Relaxed surfaces of NiRhSb3Te (P21)

Miller indices refer to the conventional cell with roughly a = 6.3 Å, b = 6.3 Å, c = 6.3 Å, beta = 89.8°. A slab's termination, or an adsorbate's site, needn't be the most stable one. Unless it was free, the lattice is the bulk crystal's, which may come from another functional.

A (001) slab with C added as an adsorbate (1 C, 4 Ni, 4 Rh, 12 Sb and 4 Te atoms), relaxed in RPBE with the first 16 atoms held:
25
Lattice="6.4389 0 0 0 6.4589 0 0 0 25.6726" pbc="T T F"
Te 2.163 2.2 5.954
Sb 0.813 5.334 6.187
Rh 3.112 6.404 6.933
Ni 6.407 3.102 6.987
Sb 3.998 3.95 7.476
Sb 5.551 0.775 7.552
Sb 2.358 0.966 9.184
Sb 0.86 4.274 9.161
Ni 0.005 0.125 10
Rh 3.242 3.325 9.96
Sb 5.654 2.491 10.756
Te 4.086 5.756 10.766
Te 2.407 2.526 12.407
Sb 0.839 5.72 12.417
Rh 3.251 0.095 13.213
Ni 0.049 3.354 13.172
Sb 5.652 1.04 13.916
Sb 4.204 4.24 14.095
Sb 0.848 3.944 15.642
Sb 2.379 0.87 15.654
C 0.079 0.628 15.912
Ni 5.494 5.558 16.318
Rh 3.347 3.284 16.36
Sb 5.645 2.182 17.316
Te 3.376 5.559 17.721

A (001) slab (4 Ni, 4 Rh, 12 Sb and 4 Te atoms), relaxed in RPBE with the first 16 atoms held:
24
Lattice="6.4389 0 0 0 6.4589 0 0 0 25.6726" pbc="T T F"
Te 2.163 2.2 5.954
Sb 0.813 5.334 6.187
Rh 3.112 6.404 6.933
Ni 6.407 3.102 6.987
Sb 3.998 3.95 7.476
Sb 5.551 0.775 7.552
Sb 2.358 0.966 9.184
Sb 0.86 4.274 9.161
Ni 0.005 0.125 10
Rh 3.242 3.325 9.96
Sb 5.654 2.491 10.756
Te 4.086 5.756 10.766
Te 2.407 2.526 12.407
Sb 0.839 5.72 12.417
Rh 3.251 0.095 13.213
Ni 0.049 3.354 13.172
Sb 5.631 1.044 14.019
Sb 4.138 4.195 13.988
Sb 0.945 3.992 15.623
Sb 2.495 0.708 15.699
Rh 3.384 3.162 16.235
Ni 0.088 6.319 16.182
Sb 5.681 2.089 16.991
Te 4.336 5.415 17.218

A (001) slab with CH3 added as an adsorbate (1 C, 3 H, 4 Ni, 4 Rh, 12 Sb and 4 Te atoms), relaxed in RPBE with the first 16 atoms held:
28
Lattice="6.4389 0 0 0 6.4589 0 0 0 25.6726" pbc="T T F"
Te 2.163 2.2 5.954
Sb 0.813 5.334 6.187
Rh 3.112 6.404 6.933
Ni 6.407 3.102 6.987
Sb 3.998 3.95 7.476
Sb 5.551 0.775 7.552
Sb 2.358 0.966 9.184
Sb 0.86 4.274 9.161
Ni 0.005 0.125 10
Rh 3.242 3.325 9.96
Sb 5.654 2.491 10.756
Te 4.086 5.756 10.766
Te 2.407 2.526 12.407
Sb 0.839 5.72 12.417
Rh 3.251 0.095 13.213
Ni 0.049 3.354 13.172
Sb 5.648 1.026 13.933
Sb 4.13 4.193 13.995
Sb 0.948 4.129 15.627
Sb 2.486 0.837 15.69
Ni 0.059 0.014 16.207
Rh 3.369 3.282 16.299
Sb 5.703 2.283 17.076
Te 4.304 5.572 17.253
C 6.208 2.427 19.228
H 0.796 2.073 19.372
H 6.112 3.473 19.542
H 5.507 1.795 19.784

A (001) slab with CH3 added as an adsorbate (1 C, 3 H, 4 Ni, 4 Rh, 12 Sb and 4 Te atoms), relaxed in RPBE with the first 16 atoms held:
28
Lattice="6.4389 0 0 0 6.4589 0 0 0 25.6726" pbc="T T F"
Te 2.163 2.2 5.954
Sb 0.813 5.334 6.187
Rh 3.112 6.404 6.933
Ni 6.407 3.102 6.987
Sb 3.998 3.95 7.476
Sb 5.551 0.775 7.552
Sb 2.358 0.966 9.184
Sb 0.86 4.274 9.161
Ni 0.005 0.125 10
Rh 3.242 3.325 9.96
Sb 5.654 2.491 10.756
Te 4.086 5.756 10.766
Te 2.407 2.526 12.407
Sb 0.839 5.72 12.417
Rh 3.251 0.095 13.213
Ni 0.049 3.354 13.172
Sb 5.619 1.041 13.964
Sb 4.102 4.172 14.058
Sb 0.9 4.065 15.628
Sb 2.454 0.751 15.7
Ni 0.017 6.367 16.189
Rh 3.256 3.202 16.452
Sb 5.577 2.148 16.868
Te 4.256 5.537 17.318
C 2.463 2.868 18.459
H 1.996 1.879 18.552
H 1.719 3.643 18.694
H 3.286 2.943 19.181
